Relaxed structures: C2/c LaNbO4(010) on C2/c YNbO4(010)

1 cell of LaNbO4(010) on 1 of YNbO4(010), with [001] along [001]; the film is strained by −2.3% and −4.9% in the plane and +3.8% along its normal. The learned potential PET-MAD placed the film on the substrate, for up to three pairs of terminations. DFT then relaxed up to 6 Å on each side of the interface, with the rest of the substrate held and the rest of the film rigid, and the same atoms of each slab alone.

The interface (8 La, 16 Nb, 64 O and 8 Y atoms), relaxed in r2SCAN+rVV10:
96
Lattice="5.0729 0 0 0.4014 5.2699 0 0 0 60.48" pbc="T T F"
O 2.792 1.097 7.934
O 5.225 4.184 7.936
Y 1.469 2.636 8.925
Nb 3.804 0.003 8.99
O 5.032 1.264 9.817
O 2.984 4.005 9.811
O 2.441 1.314 10.623
O 0.501 3.956 10.623
Nb 1.268 0.001 11.398
Y 4.007 2.635 11.646
O 5.134 0.844 12.522
O 2.877 4.426 12.52
O 2.663 1.791 13.406
O 0.275 3.479 13.406
Y 3.805 0 14.304
Nb 1.469 2.635 14.546
O 0.308 1.34 15.366
O 2.63 3.93 15.366
O 2.845 1.34 16.06
O 5.166 3.93 16.06
Nb 4.005 2.635 16.88
Y 1.268 0 17.122
O 5.2 1.791 18.02
O 2.811 3.479 18.02
O 2.61 0.844 18.87
O 5.401 4.426 18.87
Y 1.469 2.635 19.768
Nb 3.805 0 20.009
O 4.965 1.296 20.829
O 3.045 3.975 20.829
O 2.429 1.296 21.524
O 0.509 3.975 21.524
Nb 1.268 0 22.344
Y 4.005 2.635 22.585
O 0.074 0.844 23.483
O 2.864 4.426 23.483
O 2.663 1.788 24.334
O 0.273 3.481 24.338
Y 3.805 0.001 25.236
Nb 1.47 2.634 25.471
O 0.295 1.351 26.291
O 2.639 3.922 26.287
O 2.823 1.331 26.993
O 5.182 3.946 27.002
Nb 4.004 2.636 27.782
Y 1.268 0.002 28.072
O 5.167 1.781 28.937
O 2.851 3.505 28.927
O 2.639 0.791 29.87
O 0.362 4.521 29.917
La 1.467 2.622 30.826
Nb 3.804 0.016 31.075
O 3.237 3.917 31.905
O 4.99 1.17 32.033
O 2.464 1.207 32.644
O 0.703 3.869 32.824
Nb 1.297 0.002 33.571
La 4.018 2.609 33.905
O 2.92 4.531 34.745
O 0.178 0.795 34.796
O 2.664 1.866 35.896
O 0.355 3.416 35.895
La 3.844 0.005 36.766
Nb 1.509 2.641 37.106
O 0.389 1.365 37.953
O 2.629 3.916 37.954
O 2.925 1.365 38.68
O 5.166 3.916 38.678
Nb 4.045 2.641 39.527
La 1.308 0.005 39.867
O 5.2 1.866 40.736
O 2.892 3.416 40.737
O 2.691 0.781 41.844
O 5.401 4.501 41.845
La 1.508 2.64 42.715
Nb 3.845 0.006 43.054
O 4.965 1.281 43.903
O 3.126 4 43.902
O 2.429 1.281 44.627
O 0.589 4 44.628
Nb 1.308 0.006 45.475
La 4.045 2.64 45.816
O 0.155 0.781 46.686
O 2.865 4.501 46.685
O 2.662 1.876 47.802
O 0.351 3.407 47.804
La 3.846 0.009 48.645
Nb 1.509 2.643 49.023
O 0.346 1.354 49.823
O 2.675 3.932 49.822
O 2.822 1.411 50.575
O 5.273 3.875 50.574
Nb 4.044 2.647 51.391
La 1.306 0.01 51.719
O 4.987 1.639 52.581
O 3.106 3.66 52.581

The strained slab of C2/c LaNbO4(010) alone (8 La, 8 Nb and 32 O atoms), relaxed in r2SCAN+rVV10:
48
Lattice="5.0729 0 0 0.4014 5.2699 0 0 0 35.84" pbc="T T F"
O 2.915 1.035 6.614
O 5.16 4.262 6.614
La 1.498 2.645 7.468
Nb 3.835 0.012 7.807
O 5.082 1.243 8.62
O 2.989 4.048 8.617
O 2.48 1.29 9.37
O 0.517 3.999 9.371
Nb 1.298 0.01 10.167
La 4.035 2.644 10.553
O 0.151 0.78 11.396
O 2.847 4.508 11.394
O 2.653 1.869 12.526
O 0.344 3.419 12.525
La 3.834 0.007 13.396
Nb 1.498 2.643 13.735
O 0.378 1.367 14.583
O 2.619 3.919 14.584
O 2.914 1.367 15.309
O 5.156 3.918 15.307
Nb 4.035 2.643 16.156
La 1.297 0.007 16.497
O 5.19 1.869 17.366
O 2.881 3.419 17.367
O 2.68 0.784 18.473
O 5.39 4.504 18.474
La 1.498 2.643 19.344
Nb 3.834 0.008 19.684
O 4.954 1.284 20.532
O 3.115 4.002 20.531
O 2.418 1.283 21.256
O 0.579 4.003 21.257
Nb 1.298 0.008 22.104
La 4.034 2.642 22.445
O 0.144 0.784 23.315
O 2.854 4.503 23.314
O 2.652 1.878 24.432
O 0.34 3.409 24.433
La 3.836 0.012 25.274
Nb 1.498 2.646 25.652
O 0.335 1.356 26.452
O 2.664 3.935 26.451
O 2.811 1.413 27.205
O 5.263 3.877 27.203
Nb 4.033 2.649 28.02
La 1.295 0.012 28.348
O 4.976 1.641 29.21
O 3.096 3.662 29.211
